Relaxed surfaces of CaMg4Ir (Pmma)

Miller indices refer to the conventional cell with roughly a = 8.7 Å, b = 4.2 Å, c = 7.4 Å. A slab's termination, or an adsorbate's site, needn't be the most stable one. Unless it was free, the lattice is the bulk crystal's, which may come from another functional.

A (101) slab (8 Ca, 8 Ir and 32 Mg atoms), relaxed in PBEsol:
48
Lattice="8.4213 0 0 0 11.4575 0 0 0 26.3302" pbc="T T F"
Mg 0 8.377 7.528
Mg 2.266 6.434 8.623
Mg 6.155 6.434 8.623
Ca 4.211 0.008 8.688
Ca 0 0.113 8.655
Mg 2.137 2.729 9.087
Mg 6.284 2.729 9.087
Mg 2.134 9.065 9.756
Mg 6.287 9.065 9.756
Ir 0 7.382 9.87
Mg 0 4.779 10.08
Ir 4.211 7.397 10.147
Mg 4.211 4.773 10.287
Ir 4.211 2.149 10.602
Ir 0 2.196 10.587
Mg 2.096 0.475 11.152
Mg 6.325 0.475 11.152
Mg 2.065 6.69 11.609
Mg 6.356 6.69 11.609
Mg 2.086 3.342 11.961
Mg 6.336 3.342 11.961
Ca 0 9.239 12.325
Ca 4.211 9.286 12.327
Mg 0 1.47 13.155
Mg 4.211 1.512 13.175
Ca 0 5.153 14.003
Ca 4.211 5.201 14.005
Mg 2.125 11.098 14.369
Mg 6.296 11.098 14.369
Mg 2.146 7.749 14.722
Mg 6.276 7.749 14.722
Mg 2.115 2.507 15.178
Mg 6.307 2.507 15.178
Ir 0 0.833 15.729
Ir 4.211 0.786 15.743
Mg 0 9.666 16.043
Ir 0 7.043 16.184
Mg 4.211 9.661 16.25
Ir 4.211 7.057 16.46
Mg 2.076 5.375 16.574
Mg 6.345 5.375 16.574
Mg 2.074 0.253 17.244
Mg 6.348 0.253 17.244
Ca 0 2.974 17.642
Ca 4.211 2.869 17.675
Mg 1.945 8.005 17.707
Mg 6.477 8.005 17.707
Mg 4.211 6.062 18.803

A (101) slab (4 Ca, 4 Ir and 16 Mg atoms), relaxed in PBEsol with the first 9 atoms held:
24
Lattice="4.2107 0 0 0 11.4575 0 0 0 25.4219" pbc="T T F"
Ir 0 2.209 10.644
Mg 2.105 0.521 11.041
Mg 2.105 6.755 11.635
Mg 2.105 3.342 11.975
Ca 0 9.311 12.257
Mg 0 1.491 13.165
Ca 0 5.128 14.073
Mg 2.105 11.097 14.356
Mg 2.105 7.684 14.695
Mg 0 8.379 7.551
Ca 0 0.181 8.589
Mg 2.105 6.352 8.672
Mg 2.105 2.835 9.112
Mg 2.105 9.123 9.705
Ir 0 7.426 9.955
Mg 0 4.816 10.275
Mg 2.105 2.485 15.186
Ir 0 0.788 15.727
Mg 0 9.618 16.111
Ir 0 7.001 16.288
Mg 2.105 5.36 16.615
Mg 2.105 0.227 17.246
Ca 0 2.92 17.63
Mg 2.105 7.969 17.689

A (001) slab (4 Ca, 4 Ir and 16 Mg atoms), relaxed in PBEsol with the first 10 atoms held:
24
Lattice="4.2107 0 0 0 8.7251 0 0 0 29.0697" pbc="T T F"
Mg 2.105 0.638 12.004
Mg 2.105 3.725 12.004
Ca 0 6.544 12.806
Ca 0 2.181 14.134
Mg 2.105 5.001 14.936
Mg 2.105 8.087 14.936
Ir 0 6.544 15.728
Mg 2.105 2.181 16.89
Mg 0 0 17.183
Mg 0 4.363 17.183
Mg 2.105 5.106 7.496
Mg 2.105 7.982 7.496
Ir 0 6.544 8.39
Mg 2.105 2.181 9.463
Mg 0 0.026 9.724
Mg 0 4.337 9.724
Mg 2.105 6.544 10.099
Ir 0 2.181 11.203
Mg 2.105 6.544 17.483
Ir 0 2.181 18.686
Mg 2.105 0.594 19.402
Mg 2.105 3.769 19.402
Ca 0 6.544 20.139
Ca 0 2.181 21.445

A (102) slab (6 Ca, 6 Ir and 24 Mg atoms), relaxed in PBEsol with the first 15 atoms held:
36
Lattice="4.2107 0 0 0 18.9646 0 0 0 25.4882" pbc="T T F"
Mg 2.105 12.377 10.927
Mg 0 17.858 11.036
Mg 2.105 4.375 11.145
Mg 2.105 15.736 11.62
Mg 2.105 9.537 12.135
Ir 0 11.267 12.26
Ca 0 6.629 12.501
Mg 0 13.844 12.744
Ca 0 2.095 12.987
Ir 0 16.421 13.228
Mg 2.105 18.151 13.353
Mg 2.105 11.952 13.868
Mg 2.105 4.349 14.343
Mg 0 9.83 14.452
Mg 2.105 15.311 14.562
Mg 2.105 1.256 7.524
Mg 2.105 5.011 8.211
Mg 2.105 17.565 8.718
Ir 0 0.381 8.926
Mg 0 2.965 9.203
Ca 0 14.63 9.256
Ca 0 9.983 9.7
Ir 0 5.497 9.838
Mg 2.105 7.204 9.994
Mg 2.105 1.058 10.473
Mg 2.105 7.702 15.03
Mg 2.105 1.514 15.472
Ir 0 3.255 15.761
Ca 0 17.633 15.833
Ca 0 13.074 16.237
Mg 0 5.831 16.29
Ir 0 8.403 16.588
Mg 2.105 10.183 16.767
Mg 2.105 3.848 17.296
Mg 0 1.57 17.721
Mg 2.105 7.54 17.986

A (100) slab (8 Ca, 8 Ir and 32 Mg atoms), relaxed in PBEsol:
48
Lattice="7.4261 0 0 0 8.4213 0 0 0 32.4702" pbc="T T F"
Mg 0.184 0 7.554
Mg 5.189 2.205 8.247
Mg 5.189 6.217 8.247
Ir 6.026 0 9.529
Mg 0.307 2.257 9.605
Mg 0.307 6.164 9.605
Ca 3.083 0 9.834
Ir 5.884 4.211 9.819
Ca 3.085 4.211 10.036
Mg 5.246 2.032 11.275
Mg 5.246 6.389 11.275
Mg 0.072 0 11.766
Mg 0.013 4.211 11.908
Mg 2.259 2.09 12.536
Mg 2.259 6.332 12.536
Ir 1.444 0 14.036
Mg 7.134 2.079 14.045
Ca 4.407 4.211 14.022
Mg 7.134 6.342 14.045
Ca 4.368 0 14.096
Ir 1.476 4.211 14.06
Mg 2.242 2.105 15.597
Mg 2.242 6.317 15.597
Mg 7.404 4.211 16.217
Mg 0.022 0 16.253
Mg 5.184 2.106 16.874
Mg 5.184 6.315 16.874
Ca 3.019 0 18.448
Ir 5.95 0 18.41
Mg 0.292 2.132 18.425
Ca 3.058 4.211 18.374
Ir 5.982 4.211 18.434
Mg 0.292 6.29 18.425
Mg 5.167 2.121 19.934
Mg 5.167 6.3 19.934
Mg 7.413 0 20.562
Mg 7.354 4.211 20.705
Mg 2.18 2.178 21.195
Mg 2.18 6.243 21.195
Ca 4.342 0 22.434
Ca 4.344 4.211 22.637
Ir 1.542 0 22.651
Mg 7.119 1.954 22.866
Ir 1.401 4.211 22.941
Mg 7.119 6.468 22.866
Mg 2.237 2.006 24.224
Mg 2.237 6.415 24.224
Mg 7.242 4.211 24.916
